Relaxed structures from a DFT study of these cases:
- a Si vacancy with added 3 H near the interface of HfO2/SiO2 on Si0.75Ge0.25(001) strained to Si
- a Si vacancy near the interface of HfO2/SiO2 on Si0.75Ge0.25(001) strained to Si

They can include metastable forms and reference structures, such as a clean host or a free molecule. Learned potentials proposed many of the starting structures, and made any amorphous part.

A periodic cell (Ge22H7Hf33O130Si99, net moment 1 μB), relaxed in r2SCAN:
291
Lattice="10.8885 0 0 0 10.8885 0 1.0626 -0.3853 38.1647" pbc="T T T"
O 2.833 2.768 0.07
O 8.302 8.136 0.12
Si 4.04 3.865 0.214
Si 9.468 9.271 0.194
Si 1.587 1.75 0.32
Si 1.991 7.058 0.286
Si 4.063 9.389 0.269
Si 7.197 6.98 0.395
Si 7.496 1.801 0.477
Si 9.136 3.571 0.476
Ge 2.82 0.057 1.53
Si 0.235 8.138 1.488
Si 8.507 0.051 1.626
Si 5.668 2.774 1.59
Si 3.061 5.507 1.629
Ge 5.579 8.181 1.62
Ge 8.295 5.388 1.725
Ge 0.059 2.754 1.757
Si 4.288 1.379 2.923
Si 9.8 6.79 2.949
Ge 1.548 4.213 2.986
Si 1.511 9.521 2.955
Ge 7.012 9.614 2.958
Si 6.902 4.085 3.117
Si 4.325 6.806 3.099
Si 9.757 1.292 3.165
Ge 2.923 2.736 4.343
Ge 8.395 8.159 4.335
Si 5.607 0.047 4.356
Si 8.331 2.71 4.411
Si 0.192 5.509 4.423
Si 2.899 8.2 4.355
Si 5.638 5.464 4.495
Si 0.249 10.839 4.456
Si 6.972 1.362 5.747
Si 1.555 6.855 5.745
Si 4.274 9.557 5.74
Si 1.578 1.367 5.784
Si 4.245 4.104 5.775
Si 9.715 4.095 5.756
Si 7.031 6.819 5.797
Si 9.735 9.515 5.764
Si 2.954 0.042 7.148
Ge 8.356 -0.003 7.133
Ge 5.602 2.714 7.13
Si 11.074 2.729 7.127
Si 5.645 8.193 7.115
Ge 2.89 5.481 7.151
Si 8.399 5.471 7.156
Ge 11.06 8.146 7.168
Si 9.741 1.369 8.521
Si 1.5 4.102 8.516
Ge 6.988 4.118 8.524
Si 4.301 6.851 8.507
Si 7.004 9.495 8.524
Ge 1.56 9.574 8.535
Si 4.284 1.366 8.568
Si 9.71 6.794 8.594
Si 2.901 2.79 9.849
Si 5.678 -0.029 9.875
Si 11.043 0.006 9.925
Ge 8.352 2.696 9.932
Si 5.628 5.515 9.886
Si 8.354 8.174 9.949
Si 11.07 5.439 9.951
Ge 2.943 8.178 9.952
Si 1.569 1.396 11.154
Si 4.187 4.238 11.209
Si 7.055 1.217 11.296
Si 9.685 4.093 11.296
Si 1.518 6.827 11.325
Si 6.975 6.816 11.295
Si 4.372 9.548 11.284
Si 9.701 9.532 11.363
H 6.136 2.009 12.137
H 4.996 3.376 12.092
Ge 3.011 0.128 12.531
Ge 11.058 2.655 12.559
Ge 8.301 5.436 12.712
Si 2.942 5.57 12.68
Si 11.078 8.178 12.713
Si 8.348 -0.039 12.804
Ge 5.679 8.182 12.756
H 6.138 3.154 13.787
Ge 1.588 4.07 13.873
Si 1.665 9.601 13.881
Si 9.764 1.32 14.079
Si 9.725 6.81 14.101
Si 4.295 1.245 14.206
Si 4.235 6.885 14.182
Si 7.068 4.167 14.363
Ge 7.036 9.521 14.35
Si 0.553 0.182 15.307
Si 2.649 2.512 15.256
Si 10.972 5.21 15.258
Si 8.793 2.974 15.413
Si 3.245 8.719 15.37
Si 5.84 5.808 15.523
Si 5.048 10.334 15.482
Si 8.256 7.856 15.648
O 1.536 1.415 15.754
O 9.945 4.061 15.887
O 7.001 6.868 15.972
H 0.864 5.864 16.332
O 3.055 3.331 16.597
O 8.258 2.165 16.732
O 11.206 10.241 16.711
O 2.452 8.6 16.835
H 5.323 -0.171 16.897
O 5.08 5.463 16.924
O 8.928 8.1 17.132
Si 1.28 9.354 17.692
O 6.497 3.58 18
Si 2.599 3.382 18.148
Si 7.87 2.735 18.198
O 10.047 5.921 18.162
O 1.08 3.985 18.276
Si 5.321 4.656 18.295
Si 9.792 7.508 18.379
O 11.218 8.267 18.423
O 2.688 1.895 18.747
O 9.225 3.494 18.712
O 3.846 4.197 18.825
Si 10.513 4.509 18.834
O 1.989 10.259 18.833
O 7.412 1.55 19.172
O 5.966 5.561 19.471
Si 2.076 0.747 19.687
O 8.994 7.731 19.803
O 0.571 1.259 20.049
O 6.66 10.083 20.151
Si 7.525 0.557 20.43
O 10.736 4.776 20.403
O 9.123 0.268 20.586
O 2.933 0.565 21.041
Si 6.389 5.183 20.989
Si 10.389 1.031 21.213
O 7.831 4.527 21.266
Si 9.192 7.989 21.396
Hf 5.996 8.804 21.478
O 5.284 4.15 21.61
O 6.381 6.661 21.682
O 10.364 8.953 21.745
O 7.083 1.205 21.832
O 3.25 5.752 21.826
Hf 9.72 4.464 22
O 4.146 8.226 22.044
O 10.036 2.418 22.056
O 7.853 8.574 22.222
O 2.849 3.134 22.33
O 9.32 6.583 22.255
O 1.547 7.692 22.311
Si 3.884 4.359 22.357
O 11.034 0.276 22.497
Si 3.01 7.18 22.531
O 5.385 10.276 22.744
Hf 3.149 1.026 22.953
O 11.292 4.811 23.315
Hf 0.689 9.228 23.286
Hf 7.579 6.635 23.503
O 2.579 9.949 23.452
Hf 6.576 0.841 23.712
O 4.901 1.954 23.753
O 1.587 1.804 23.895
O 3.834 4.595 24.014
O 6.467 5.005 23.982
Hf 10.431 1.532 24.118
O 8.858 4.861 24.118
O 8.407 1.979 24.173
O 3.341 7.202 24.207
O 5.875 7.612 24.208
Hf 1.842 3.819 24.339
Hf 4.432 9.187 24.291
O 11.46 7.821 24.821
Hf 10.426 6.028 24.9
O 10.628 10.593 24.893
O 8.727 7.45 24.955
Hf 5.035 5.917 25.146
O 6.215 10.136 25.06
O 3.713 0.328 25.219
Hf 7.501 3.602 25.173
O 10.996 3.064 25.419
O 1.375 5.472 25.634
O 6.579 1.662 25.715
Hf 4.539 2.191 25.887
O 2.713 3.001 26.062
O 5.584 4.004 26.089
Hf 2.151 7.309 26.171
O 3.71 8.764 26.193
O 6.696 6.261 26.483
O 3.755 6.015 26.669
O 8.596 9.761 26.688
O 9.784 5.985 26.772
Hf 6.81 -0.257 26.925
Hf 8.291 7.577 26.949
Hf 10.515 10.411 26.948
O 1.449 0.765 27.006
O 1.273 9.109 27.029
O 7.992 3.748 27.066
Hf 3.013 10.464 27.065
O 9.918 1.443 27.192
Hf 0.931 2.704 27.317
O 4.687 0.876 27.514
O 6.488 8.8 27.717
Hf 6.503 4.903 28.05
O 1.94 6.894 28.232
O 9.965 7.934 28.184
O 7.262 1.12 28.356
O 10.384 3.902 28.361
Hf 8.87 2.484 28.537
O 2.234 3.778 28.478
O 4.897 3.652 28.606
Hf 3.37 5.459 28.651
O 8.015 6.16 28.709
Hf 9.947 5.842 28.912
O 5.216 6.372 29.007
O 2.761 9.71 29.026
O 10.612 10.323 29.031
Hf 0.825 8.5 29.137
Hf 5.591 1.869 29.361
O 0.916 1.854 29.502
Hf 5.756 8.311 29.547
O 7.29 3.457 29.56
O 5.403 10.468 29.816
O 3.721 1.494 30.052
O 11.062 6.923 30.273
O 9.271 1.871 30.432
Hf 2.348 2.954 30.356
O 2.898 5.097 30.537
O 7.373 8.186 30.522
Hf 10.89 0.477 30.741
Hf 3.601 10.349 30.676
O 9.525 4.656 30.889
O 4.391 8.454 31.044
O 0.906 9.348 31.044
O 5.839 2.493 31.392
Hf 7.918 3.231 31.55
O 1.937 0.843 31.754
O 1.041 3.674 31.805
Si 10.563 4.49 32.107
Si 7.698 8.389 32.092
O 3.487 3.363 32.227
O 7.06 4.917 32.22
Hf 11.151 7.854 32.296
O 9.868 0.079 32.43
O 2.378 7.198 32.414
O 9.158 7.827 32.36
O 7.448 9.937 32.459
Hf 2.499 5.169 32.612
Si 4.82 2.586 32.666
O 7.791 1.69 32.781
O 11.22 5.798 32.778
O 6.484 7.577 32.907
O 3.2 9.822 32.854
O 4.252 1.101 33.036
Si 8.393 0.23 33.071
Si 2.737 0.461 33.142
O 4.708 5.928 33.09
Hf 4.04 7.936 33.113
O 9.737 3.571 33.203
Si 6.358 5.923 33.236
O 5.429 3.307 33.997
O 11.185 8.71 34.085
O 1.91 0.766 34.458
O 2.423 5.172 34.573
O 7.169 5.822 34.649
O 8.245 0.045 34.694
Si 9.96 3.418 34.865
O 3.4 7.587 34.969
O 11.489 2.871 35.198
O 8.769 2.489 35.404
O 9.621 4.898 35.407
O 9.243 7.454 35.388
O 3.471 2.53 35.471
Si 5.098 2.785 35.523
Si 10.742 8.122 35.513
Si 1.938 1.95 35.575
Si 8.473 6.045 35.605
Si 2.422 6.425 35.593
Si 7.787 1.221 35.702
O 6.175 1.55 35.659
O 11.803 6.957 35.874
O 5.431 3.783 36.771
O 10.802 9.198 36.761
O 1.841 1.262 37.038
O 2.831 5.85 37.062
O 7.859 5.969 37.106
O 8.112 0.753 37.204
H 5.779 9.576 37.227
H 10.7 3.623 37.325
O 4.01 7.906 37.96

A periodic cell (Ge22H7Hf33O130Si99, net moment 1 μB), relaxed in r2SCAN:
291
Lattice="10.8885 0 0 0 10.8885 0 1.0626 -0.3853 38.1647" pbc="T T T"
O 2.85 2.775 0.071
O 8.319 8.141 0.12
Si 4.056 3.873 0.213
Si 9.483 9.279 0.193
Si 1.603 1.757 0.322
Si 2.007 7.067 0.287
Si 4.081 9.396 0.268
Si 7.213 6.987 0.396
Si 7.514 1.81 0.477
Si 9.155 3.58 0.476
Ge 2.84 0.065 1.531
Si 0.254 8.149 1.488
Si 8.525 0.06 1.626
Si 5.688 2.785 1.59
Si 3.079 5.516 1.629
Ge 5.598 8.19 1.622
Ge 8.315 5.397 1.725
Ge 0.077 2.763 1.758
Si 4.311 1.388 2.922
Si 9.821 6.799 2.949
Ge 1.568 4.221 2.987
Si 1.531 9.53 2.957
Ge 7.031 9.623 2.959
Si 6.924 4.095 3.119
Si 4.344 6.815 3.1
Si 9.777 1.3 3.165
Ge 2.949 2.747 4.341
Ge 8.416 8.169 4.335
Si 5.629 0.057 4.359
Si 8.353 2.72 4.413
Si 0.213 5.519 4.424
Si 2.92 8.209 4.357
Si 0.271 -0.038 4.457
Si 5.66 5.476 4.497
Si 6.995 1.373 5.75
Si 1.576 6.864 5.748
Si 4.295 9.567 5.744
Si 1.607 1.378 5.781
Si 4.269 4.115 5.776
Si 9.74 4.106 5.759
Si 7.052 6.832 5.799
Si 9.758 9.525 5.764
Ge 8.383 0.009 7.134
Si 0.224 2.743 7.123
Ge 5.624 2.724 7.132
Si 5.669 8.208 7.122
Si 2.975 0.052 7.152
Ge 2.916 5.494 7.155
Si 8.418 5.481 7.155
Ge 11.081 8.156 7.17
Si 9.787 1.378 8.509
Si 1.534 4.115 8.525
Ge 7.012 4.126 8.525
Si 4.327 6.862 8.515
Si 7.026 9.517 8.529
Ge 1.582 9.58 8.54
Si 4.303 1.378 8.571
Si 9.728 6.803 8.593
Si 5.701 -0.004 9.883
Si 11.072 0.014 9.933
Ge 8.403 2.705 9.906
Si 2.932 2.799 9.866
Si 5.65 5.519 9.893
Si 11.095 5.455 9.948
Si 8.373 8.187 9.946
Ge 2.97 8.193 9.961
Si 1.599 1.403 11.17
Si 4.211 4.254 11.232
Si 7.099 1.255 11.278
Si 9.715 4.104 11.287
Si 1.531 6.846 11.328
Si 6.995 6.831 11.292
Si 4.4 9.567 11.294
Si 9.71 9.547 11.364
H 6.254 2.158 12.077
H 5.033 3.438 12.154
Ge 3.056 0.147 12.555
Ge 11.066 2.653 12.561
Ge 8.327 5.452 12.695
Si 2.934 5.571 12.684
Si 11.097 8.205 12.715
Si 8.339 -0.036 12.803
Ge 5.683 8.178 12.759
H 5.409 2.123 13.902
Ge 1.592 4.061 13.884
Si 1.686 9.624 13.888
Si 9.76 1.311 14.07
Si 9.743 6.828 14.1
Si 4.223 6.884 14.179
Si 4.283 1.231 14.322
Si 7.059 4.159 14.273
Ge 7.024 9.517 14.359
Si 0.535 0.176 15.313
Si 2.612 2.499 15.298
Si 10.956 5.2 15.252
Si 8.758 2.964 15.371
Si 3.233 8.701 15.385
Si 5.827 5.778 15.487
Si 5.045 10.283 15.543
Si 8.245 7.84 15.64
O 1.482 1.424 15.795
O 9.902 4.06 15.853
O 7.002 6.825 15.936
H 0.834 5.834 16.346
O 3.016 3.351 16.617
O 8.205 2.182 16.698
O 11.177 10.215 16.702
O 2.421 8.569 16.84
O 5.089 5.416 16.896
H 5.33 10.612 16.969
O 8.896 8.086 17.134
Si 1.254 9.338 17.69
O 6.462 3.545 18.038
Si 7.849 2.718 18.183
Si 2.574 3.393 18.169
O 10.017 5.913 18.164
O 1.053 3.984 18.292
Si 5.304 4.648 18.293
Si 9.763 7.5 18.382
O 11.189 8.261 18.431
O 9.204 3.48 18.694
O 2.674 1.904 18.765
O 3.823 4.217 18.832
Si 10.481 4.503 18.837
O 1.97 10.261 18.814
O 7.428 1.506 19.141
O 5.955 5.566 19.459
Si 2.056 0.741 19.683
O 8.969 7.726 19.808
O 11.437 1.246 20.044
O 6.647 10.067 20.147
Si 7.513 0.541 20.421
O 10.701 4.769 20.405
O 9.108 0.246 20.604
O 2.911 0.549 21.037
Si 6.375 5.18 20.977
Si 10.375 1.018 21.215
O 7.814 4.518 21.258
Si 9.175 7.981 21.4
Hf 5.982 8.792 21.477
O 5.268 4.147 21.598
O 6.369 6.653 21.679
O 7.059 1.204 21.814
O 3.233 5.744 21.825
O 10.349 8.943 21.75
Hf 9.697 4.452 22.006
O 4.132 8.218 22.045
O 10.023 2.407 22.055
O 7.837 8.567 22.228
O 2.837 3.126 22.323
O 9.303 6.574 22.257
O 1.533 7.685 22.312
Si 3.871 4.352 22.351
O 11.029 0.268 22.498
Si 2.997 7.172 22.532
O 5.371 10.269 22.739
Hf 3.135 1.018 22.946
O 11.277 4.802 23.314
Hf 0.677 9.221 23.287
Hf 7.564 6.629 23.504
O 2.568 9.941 23.453
Hf 6.564 0.837 23.7
O 4.887 1.945 23.745
O 1.578 1.798 23.894
O 3.823 4.586 24.009
O 6.454 4.995 23.98
Hf 10.422 1.525 24.118
O 8.844 4.854 24.12
O 8.396 1.972 24.165
O 3.329 7.193 24.207
O 5.861 7.604 24.208
Hf 1.831 3.813 24.336
Hf 4.421 9.181 24.29
O 11.448 7.816 24.823
Hf 10.415 6.022 24.898
O 10.619 10.588 24.895
O 8.716 7.444 24.954
Hf 5.022 5.908 25.144
O 6.206 10.133 25.053
O 3.703 0.321 25.218
Hf 7.487 3.594 25.173
O 10.986 3.056 25.419
O 1.365 5.466 25.631
O 6.567 1.657 25.707
Hf 4.527 2.184 25.88
O 2.703 2.996 26.06
O 5.572 3.996 26.09
Hf 2.141 7.303 26.171
O 3.701 8.758 26.192
O 6.687 6.255 26.482
O 3.745 6.009 26.668
O 8.587 9.757 26.685
O 9.776 5.981 26.772
Hf 6.802 -0.26 26.918
Hf 8.283 7.573 26.947
Hf 10.507 10.405 26.95
O 1.441 0.76 27.007
O 1.265 9.105 27.028
O 7.982 3.743 27.065
Hf 3.005 10.459 27.064
O 9.911 1.438 27.192
Hf 0.925 2.7 27.317
O 4.678 0.874 27.511
O 6.48 8.799 27.714
Hf 6.496 4.901 28.051
O 1.931 6.889 28.231
O 9.958 7.932 28.181
O 7.253 1.118 28.35
O 10.377 3.899 28.36
Hf 8.863 2.481 28.535
O 2.228 3.776 28.478
O 4.891 3.653 28.613
Hf 3.365 5.457 28.652
O 8.008 6.158 28.708
Hf 9.941 5.839 28.911
O 5.211 6.373 29.006
O 2.756 9.706 29.025
O 10.606 10.32 29.033
Hf 0.82 8.497 29.136
Hf 5.585 1.866 29.361
O 0.913 1.852 29.504
Hf 5.753 8.311 29.547
O 7.286 3.455 29.56
O 5.397 10.467 29.815
O 3.717 1.491 30.052
O 11.056 6.922 30.272
O 9.266 1.867 30.43
Hf 2.345 2.953 30.357
O 2.893 5.097 30.538
O 7.371 8.189 30.522
Hf 10.887 0.476 30.742
Hf 3.595 10.346 30.676
O 9.525 4.653 30.889
O 4.388 8.452 31.043
O 0.907 9.347 31.043
O 5.839 2.489 31.391
Hf 7.916 3.229 31.55
O 1.935 0.842 31.757
O 1.041 3.672 31.807
Si 10.563 4.489 32.108
Si 7.698 8.39 32.092
O 3.489 3.364 32.227
O 7.061 4.916 32.222
Hf 11.152 7.852 32.296
O 9.868 0.079 32.432
O 2.379 7.196 32.415
O 9.159 7.829 32.36
O 7.448 9.938 32.462
Hf 2.499 5.168 32.614
Si 4.821 2.585 32.667
O 7.791 1.691 32.783
O 11.22 5.797 32.777
O 6.485 7.577 32.906
O 3.2 9.822 32.854
O 4.252 1.101 33.038
Si 8.394 0.231 33.074
Si 2.738 0.46 33.144
O 4.711 5.927 33.093
Hf 4.041 7.935 33.114
O 9.739 3.571 33.205
Si 6.361 5.923 33.239
O 5.434 3.306 33.995
O 11.19 8.709 34.084
O 1.915 0.767 34.462
O 2.425 5.175 34.576
O 8.248 0.047 34.697
O 7.174 5.825 34.651
Si 9.965 3.42 34.866
O 3.402 7.59 34.97
O 11.494 2.872 35.2
O 8.774 2.492 35.407
O 9.627 4.901 35.407
O 9.249 7.458 35.388
O 3.477 2.535 35.472
Si 5.104 2.788 35.523
Si 10.748 8.126 35.514
Si 1.945 1.954 35.578
Si 8.479 6.048 35.606
Si 2.426 6.428 35.595
Si 7.793 1.224 35.706
O 6.18 1.553 35.663
O 11.807 6.959 35.877
O 5.441 3.79 36.768
O 10.811 9.205 36.759
O 1.854 1.268 37.042
O 2.84 5.857 37.063
O 7.869 5.974 37.109
O 8.122 0.759 37.208
H 5.797 9.581 37.225
H 10.72 3.634 37.325
O 4.029 7.912 37.958

A periodic cell (Ge22H7Hf33O130Si99, charge -1), relaxed in r2SCAN:
291
Lattice="10.8885 0 0 0 10.8885 0 1.0626 -0.3853 38.1647" pbc="T T T"
O 2.84 2.768 0.056
O 8.311 8.135 0.105
Si 4.045 3.866 0.218
Si 9.474 9.273 0.197
Si 1.595 1.751 0.327
Si 1.998 7.062 0.293
Si 4.07 9.39 0.276
Si 7.204 6.983 0.4
Si 7.502 1.803 0.484
Si 9.143 3.573 0.481
Ge 2.829 0.059 1.538
Si 0.242 8.143 1.493
Si 8.513 0.052 1.631
Si 5.675 2.777 1.595
Si 3.068 5.509 1.634
Ge 5.588 8.184 1.627
Ge 8.304 5.393 1.728
Ge 0.068 2.758 1.761
Si 4.298 1.383 2.932
Ge 1.557 4.215 2.996
Si 9.809 6.795 2.957
Si 1.518 9.525 2.964
Ge 7.021 9.616 2.969
Si 6.91 4.09 3.122
Si 4.333 6.808 3.105
Si 9.765 1.295 3.169
Ge 8.405 8.163 4.347
Si 5.617 0.051 4.368
Ge 2.937 2.741 4.352
Si 8.339 2.714 4.417
Si 0.201 5.515 4.431
Si 2.908 8.203 4.364
Si 0.258 -0.043 4.464
Si 5.647 5.468 4.503
Si 1.591 1.372 5.791
Si 6.982 1.369 5.758
Si 4.257 4.111 5.787
Si 9.722 4.102 5.764
Si 7.039 6.824 5.808
Si 1.565 6.86 5.757
Si 9.746 9.522 5.776
Si 4.282 9.56 5.753
Ge 8.368 0.005 7.146
Si 0.202 2.739 7.13
Ge 5.614 2.722 7.144
Si 5.655 8.197 7.131
Si 2.962 0.047 7.16
Ge 2.903 5.489 7.167
Si 8.406 5.477 7.168
Ge 11.07 8.152 7.181
Si 9.765 1.38 8.524
Si 1.508 4.113 8.529
Ge 7.001 4.123 8.542
Si 4.317 6.852 8.531
Si 7.013 9.505 8.537
Si 4.29 1.373 8.579
Si 9.717 6.802 8.608
Ge 1.571 9.577 8.552
Si 5.692 -0.012 9.887
Si 11.053 0.013 9.938
Ge 8.389 2.708 9.934
Si 2.909 2.798 9.86
Si 5.642 5.513 9.917
Si 11.079 5.451 9.967
Ge 2.959 8.186 9.973
Si 8.359 8.181 9.963
Si 1.578 1.405 11.169
Si 4.189 4.235 11.236
Si 7.073 1.251 11.291
Si 9.687 4.124 11.319
Si 1.524 6.842 11.346
Si 7.002 6.812 11.32
Si 4.391 9.562 11.301
Si 9.696 9.551 11.376
H 6.211 2.147 12.077
H 4.993 3.387 12.139
Ge 3.033 0.144 12.547
Ge 11.052 2.658 12.566
Si 2.943 5.574 12.698
Si 11.086 8.209 12.726
Si 8.34 -0.012 12.816
Ge 8.285 5.421 12.77
Ge 5.68 8.174 12.765
H 5.398 2.18 13.893
Ge 1.583 4.068 13.887
Si 1.675 9.626 13.886
Si 9.732 1.361 14.1
Si 9.733 6.837 14.092
Si 6.912 4.007 14.154
Si 4.265 6.851 14.204
Si 4.275 1.24 14.272
Ge 7.026 9.527 14.358
Si 0.519 0.193 15.305
Si 2.61 2.488 15.281
Si 8.695 3.081 15.34
Si 10.953 5.223 15.252
Si 3.241 8.687 15.361
Si 5.937 5.712 15.454
Si 5.029 10.295 15.509
Si 8.252 7.85 15.64
O 1.472 1.43 15.808
O 9.909 4.093 15.883
O 7.006 6.856 15.965
H 0.854 5.857 16.334
O 3.033 3.335 16.606
O 8.178 2.257 16.678
O 11.176 10.22 16.7
O 2.429 8.571 16.829
O 5.161 5.363 16.87
H 5.299 10.63 16.939
O 8.91 8.108 17.142
Si 1.264 9.343 17.668
Si 2.587 3.405 18.148
Si 7.866 2.718 18.181
O 6.457 3.515 18.183
O 10.026 5.926 18.177
O 1.064 3.989 18.286
Si 5.314 4.653 18.289
Si 9.779 7.515 18.373
O 11.205 8.275 18.441
O 9.217 3.48 18.719
O 2.689 1.925 18.777
O 3.819 4.247 18.82
Si 10.492 4.506 18.819
O 1.984 10.268 18.799
O 7.512 1.452 19.107
O 5.934 5.604 19.462
Si 2.063 0.746 19.659
O 8.989 7.733 19.815
O 11.439 1.242 20.03
O 6.667 10.054 20.145
Si 7.537 0.528 20.408
O 10.718 4.768 20.398
O 9.121 0.216 20.656
O 2.909 0.549 21.026
Si 6.372 5.181 20.96
Si 10.397 1.01 21.213
O 7.815 4.529 21.258
Si 9.182 7.977 21.403
Hf 5.992 8.775 21.455
O 5.272 4.142 21.593
O 6.364 6.643 21.692
O 7.053 1.21 21.788
O 3.236 5.742 21.827
O 10.341 8.944 21.789
Hf 9.705 4.449 21.98
O 10.037 2.399 22.056
O 4.143 8.214 22.066
O 7.835 8.55 22.229
O 2.833 3.126 22.318
Si 3.875 4.346 22.342
O 9.315 6.568 22.264
O 1.54 7.685 22.316
O 11.078 0.274 22.493
Si 3.001 7.167 22.536
O 5.394 10.25 22.727
Hf 3.127 1.015 22.924
O 11.278 4.796 23.312
Hf 0.69 9.223 23.293
Hf 7.566 6.61 23.496
O 2.586 9.94 23.453
Hf 6.568 0.833 23.671
O 4.885 1.93 23.728
O 1.59 1.802 23.904
O 3.831 4.574 24.005
O 6.455 4.979 23.986
Hf 10.431 1.528 24.105
O 8.846 4.847 24.123
O 8.402 1.963 24.157
O 3.331 7.181 24.212
O 5.867 7.587 24.221
Hf 1.836 3.814 24.331
Hf 4.437 9.171 24.278
O 11.452 7.815 24.827
Hf 10.417 6.02 24.887
O 10.624 10.591 24.889
O 8.716 7.437 24.95
O 6.215 10.13 25.041
Hf 5.025 5.897 25.145
O 3.71 0.315 25.226
Hf 7.495 3.584 25.17
O 10.988 3.052 25.417
O 1.365 5.463 25.628
O 6.568 1.653 25.691
Hf 4.528 2.176 25.863
O 2.707 2.997 26.061
O 5.577 3.988 26.099
Hf 2.146 7.299 26.168
O 3.705 8.753 26.187
O 6.688 6.252 26.487
O 3.746 6.001 26.669
O 8.595 9.752 26.679
O 9.779 5.979 26.766
Hf 6.813 -0.258 26.901
Hf 8.287 7.567 26.939
Hf 10.514 10.403 26.942
O 1.447 0.757 27.007
O 1.272 9.103 27.028
O 7.986 3.737 27.065
Hf 3.015 10.456 27.059
O 9.916 1.433 27.192
Hf 0.931 2.697 27.31
O 4.682 0.882 27.51
O 6.48 8.807 27.709
Hf 6.499 4.896 28.05
O 1.935 6.887 28.23
O 9.963 7.928 28.177
O 7.255 1.117 28.341
O 10.38 3.895 28.356
Hf 8.867 2.477 28.531
O 2.227 3.776 28.477
O 4.891 3.662 28.627
Hf 3.371 5.454 28.652
O 8.014 6.151 28.707
Hf 9.946 5.836 28.903
O 5.214 6.377 29.005
O 2.763 9.702 29.025
O 10.609 10.316 29.029
Hf 0.823 8.493 29.133
Hf 5.586 1.863 29.355
O 0.914 1.849 29.503
Hf 5.753 8.316 29.539
O 7.288 3.448 29.558
O 5.401 10.473 29.818
O 3.716 1.49 30.048
O 11.058 6.918 30.268
O 9.267 1.862 30.427
Hf 2.346 2.952 30.353
O 2.891 5.096 30.538
O 7.371 8.19 30.515
Hf 10.888 0.471 30.738
Hf 3.597 10.347 30.676
O 9.526 4.647 30.887
O 4.393 8.455 31.042
O 0.906 9.342 31.041
O 5.838 2.486 31.39
Hf 7.917 3.224 31.547
O 1.935 0.836 31.754
O 1.041 3.667 31.806
Si 10.562 4.483 32.106
Si 7.698 8.385 32.085
O 3.489 3.36 32.224
O 7.06 4.912 32.217
O 9.158 7.822 32.349
Hf 11.152 7.849 32.295
O 9.868 0.075 32.429
O 2.379 7.192 32.41
O 7.45 9.932 32.459
Hf 2.499 5.164 32.614
Si 4.82 2.581 32.665
O 7.791 1.684 32.776
O 11.22 5.793 32.774
O 6.486 7.572 32.9
O 3.198 9.817 32.853
O 4.25 1.095 33.029
Si 8.394 0.226 33.072
Si 2.735 0.456 33.143
O 4.711 5.924 33.088
Hf 4.04 7.931 33.112
O 9.737 3.567 33.202
Si 6.361 5.919 33.235
O 5.431 3.301 33.994
O 11.182 8.708 34.08
O 1.91 0.762 34.458
O 2.428 5.173 34.573
O 7.173 5.82 34.646
O 8.246 0.044 34.694
Si 9.962 3.416 34.867
O 3.401 7.586 34.964
O 11.492 2.867 35.193
O 8.769 2.487 35.398
O 9.623 4.897 35.402
O 9.245 7.453 35.378
O 3.473 2.527 35.461
Si 5.1 2.782 35.525
Si 10.743 8.124 35.514
Si 1.941 1.947 35.579
Si 8.475 6.045 35.608
Si 2.425 6.425 35.597
Si 7.789 1.219 35.707
O 6.177 1.546 35.654
O 11.804 6.955 35.862
O 5.436 3.782 36.767
O 10.807 9.199 36.757
O 1.848 1.26 37.039
O 2.833 5.856 37.063
O 7.862 5.971 37.106
O 8.118 0.755 37.206
H 5.783 9.575 37.23
H 10.698 3.616 37.322
O 4.019 7.906 37.956
